Relaxed structures: C2/m Ni3Sn4(100) on Pnma Ir2Si(001)

1 cell of Ni3Sn4(100) on 1 of Ir2Si(001), with [010] along [010]; the film is strained by +1.2% and −1.6% in the plane and +0.3% along its normal. The learned potential PET-MAD placed the film on the substrate, for up to three pairs of terminations. DFT then relaxed up to 6 Å on each side of the interface, with the rest of the substrate held and the rest of the film rigid, and the same atoms of each slab alone.

The interface (16 Ir, 6 Ni, 8 Si and 8 Sn atoms), relaxed in r2SCAN+rVV10:
38
Lattice="3.9764 0 0 0 5.2647 0 0 0 40.32" pbc="T T F"
Ir 0.998 1.65 7.278
Si 0.996 4.06 7.43
Ir 2.986 0.075 8.04
Ir 2.983 2.783 8.768
Si 0.993 1.564 9.616
Ir 0.995 4.396 9.848
Ir 2.983 0.846 10.888
Si 2.983 3.698 11.121
Ir 0.995 2.497 11.905
Ir 0.994 5.14 12.625
Si 2.982 1.083 13.387
Ir 2.982 3.479 13.595
Ir 0.994 1.786 14.724
Si 0.994 4.181 14.932
Ir 2.982 0.125 15.693
Ir 2.983 2.769 16.436
Si 0.995 1.554 17.204
Ir 0.995 4.398 17.427
Ir 2.983 0.867 18.479
Si 2.983 3.748 18.79
Ir 0.995 2.517 19.571
Ir 0.996 5.138 20.289
Si 2.985 1.175 20.832
Ir 2.985 3.478 21.239
Ni 1.003 1.683 22.164
Sn 3.013 0.09 23.22
Sn 1.029 3.146 24.133
Ni 1.025 0.537 24.822
Ni 3.015 4.269 25.591
Sn 3.014 1.693 26.099
Sn 1.027 4.639 27.256
Ni 3.015 3.208 28.121
Sn 1.028 1.813 28.991
Sn 3.017 4.685 30.166
Ni 3.016 2.107 30.627
Ni 1.027 0.555 31.339
Sn 1.027 3.242 32.142
Sn 3.015 1.005 33.071

The slab of Pnma Ir2Si(001) alone (16 Ir and 8 Si atoms), relaxed in r2SCAN+rVV10:
24
Lattice="3.9764 0 0 0 5.2647 0 0 0 26.88" pbc="T T F"
Ir 0.998 1.65 6.559
Si 0.996 4.06 6.711
Ir 2.986 0.075 7.321
Ir 2.983 2.783 8.05
Si 0.993 1.564 8.897
Ir 0.995 4.396 9.129
Ir 2.983 0.846 10.17
Si 2.983 3.698 10.402
Ir 0.995 2.497 11.186
Ir 0.994 5.14 11.906
Si 2.982 1.083 12.668
Ir 2.982 3.479 12.876
Ir 0.994 1.786 14.005
Si 0.994 4.181 14.213
Ir 2.982 0.125 14.975
Ir 2.982 2.759 15.705
Si 0.994 1.552 16.504
Ir 0.994 4.402 16.697
Ir 2.982 0.857 17.772
Si 2.982 3.711 18.014
Ir 0.994 2.505 18.829
Ir 0.994 5.212 19.603
Si 2.982 1.154 20.217
Ir 2.982 3.55 20.351

The strained slab of C2/m Ni3Sn4(100) alone (6 Ni and 8 Sn atoms), relaxed in r2SCAN+rVV10:
14
Lattice="3.9764 0 0 0 5.2647 0 0 0 24" pbc="T T F"
Ni 1.032 1.358 6.719
Sn 3.021 0.051 7.328
Sn 1.033 3.151 8.362
Ni 1.033 0.514 9.139
Ni 3.022 4.23 9.743
Sn 3.021 1.671 10.29
Sn 1.034 4.588 11.46
Ni 3.023 3.174 12.318
Sn 1.036 1.778 13.187
Sn 3.025 4.651 14.362
Ni 3.024 2.072 14.823
Ni 1.035 0.52 15.536
Sn 1.035 3.207 16.338
Sn 3.023 0.971 17.267

The interface (16 Ir, 6 Ni, 8 Si and 8 Sn atoms), relaxed in r2SCAN+rVV10:
38
Lattice="3.9764 0 0 0 5.2647 0 0 0 40.32" pbc="T T F"
Ir 0.998 1.65 7.251
Si 0.996 4.06 7.402
Ir 2.986 0.075 8.012
Ir 2.983 2.783 8.741
Si 0.993 1.564 9.588
Ir 0.995 4.396 9.821
Ir 2.983 0.846 10.861
Si 2.983 3.698 11.093
Ir 0.995 2.497 11.878
Ir 0.994 5.14 12.598
Si 2.982 1.083 13.36
Ir 2.982 3.479 13.568
Ir 0.994 1.786 14.696
Si 0.994 4.181 14.905
Ir 2.982 0.125 15.666
Ir 2.982 2.768 16.411
Si 0.993 1.559 17.178
Ir 0.993 4.411 17.384
Ir 2.981 0.875 18.475
Si 2.981 3.747 18.773
Ir 0.993 2.53 19.527
Ir 0.993 5.172 20.208
Si 2.981 1.131 20.894
Ir 2.981 3.448 21.238
Ni 0.992 1.796 22.149
Sn 0.992 4.477 22.766
Sn 2.98 1.47 24.077
Ni 2.98 4.066 24.234
Sn 0.992 3.817 25.808
Ni 2.98 0.027 26.463
Sn 0.991 1.39 27.322
Sn 2.98 3.759 28.501
Ni 2.979 1.125 29.034
Ni 0.992 2.628 29.787
Sn 0.991 0.005 30.341
Sn 2.981 2.227 31.566
Ni 0.991 3.713 32.211
Sn 2.979 4.957 33.137

The strained slab of C2/m Ni3Sn4(100) alone (6 Ni and 8 Sn atoms), relaxed in r2SCAN+rVV10:
14
Lattice="3.9764 0 0 0 5.2647 0 0 0 24" pbc="T T F"
Sn 0.991 5.236 6.828
Ni 0.991 2.697 7.481
Ni 2.979 4.204 8.183
Sn 2.979 1.558 8.508
Sn 0.99 3.926 9.824
Ni 2.978 0.095 10.631
Sn 0.989 1.51 11.462
Sn 2.978 3.834 12.641
Ni 2.976 1.2 13.174
Ni 0.99 2.703 13.926
Sn 0.989 0.08 14.481
Sn 2.979 2.302 15.706
Ni 0.989 3.789 16.35
Sn 2.977 5.032 17.277

The interface (16 Ir, 6 Ni, 8 Si and 8 Sn atoms), relaxed in r2SCAN+rVV10:
38
Lattice="3.9764 0 0 0 5.2647 0 0 0 40.32" pbc="T T F"
Ir 0.998 1.65 7.156
Si 0.996 4.06 7.308
Ir 2.986 0.075 7.918
Ir 2.983 2.783 8.646
Si 0.993 1.564 9.494
Ir 0.995 4.396 9.726
Ir 2.983 0.846 10.766
Si 2.983 3.698 10.999
Ir 0.995 2.497 11.783
Ir 0.994 5.14 12.503
Si 2.982 1.083 13.265
Ir 2.982 3.479 13.473
Ir 0.994 1.786 14.601
Si 0.994 4.181 14.81
Ir 2.982 0.125 15.571
Ir 2.982 2.763 16.308
Si 0.993 1.567 17.102
Ir 0.994 4.425 17.276
Ir 2.981 0.847 18.389
Si 2.981 3.718 18.612
Ir 0.993 2.517 19.405
Ir 0.993 5.222 20.184
Si 2.981 1.144 20.873
Ir 2.981 3.487 21.024
Sn 0.993 3.942 22.684
Ni 2.98 2.403 23.44
Sn 0.992 1.028 24.273
Sn 2.98 3.936 25.477
Ni 2.98 1.292 25.938
Ni 0.991 5.073 26.817
Sn 0.991 2.418 27.286
Sn 2.979 0.117 28.492
Ni 0.993 3.964 29.296
Sn 2.982 2.555 30.133
Sn 0.994 0.1 31.451
Ni 0.992 2.775 31.764
Ni 2.984 1.272 32.434
Sn 2.982 3.815 33.228

The strained slab of C2/m Ni3Sn4(100) alone (6 Ni and 8 Sn atoms), relaxed in r2SCAN+rVV10:
14
Lattice="3.9764 0 0 0 5.2647 0 0 0 24" pbc="T T F"
Sn 0.99 3.736 6.749
Ni 2.978 2.459 7.63
Sn 0.99 0.944 8.311
Sn 2.979 3.988 9.532
Ni 2.979 1.332 10.018
Ni 0.991 5.119 10.855
Sn 0.991 2.463 11.337
Sn 2.979 0.153 12.542
Ni 0.992 4 13.346
Sn 2.982 2.591 14.183
Sn 0.994 0.136 15.501
Ni 0.992 2.811 15.814
Ni 2.983 1.308 16.484
Sn 2.982 3.85 17.277
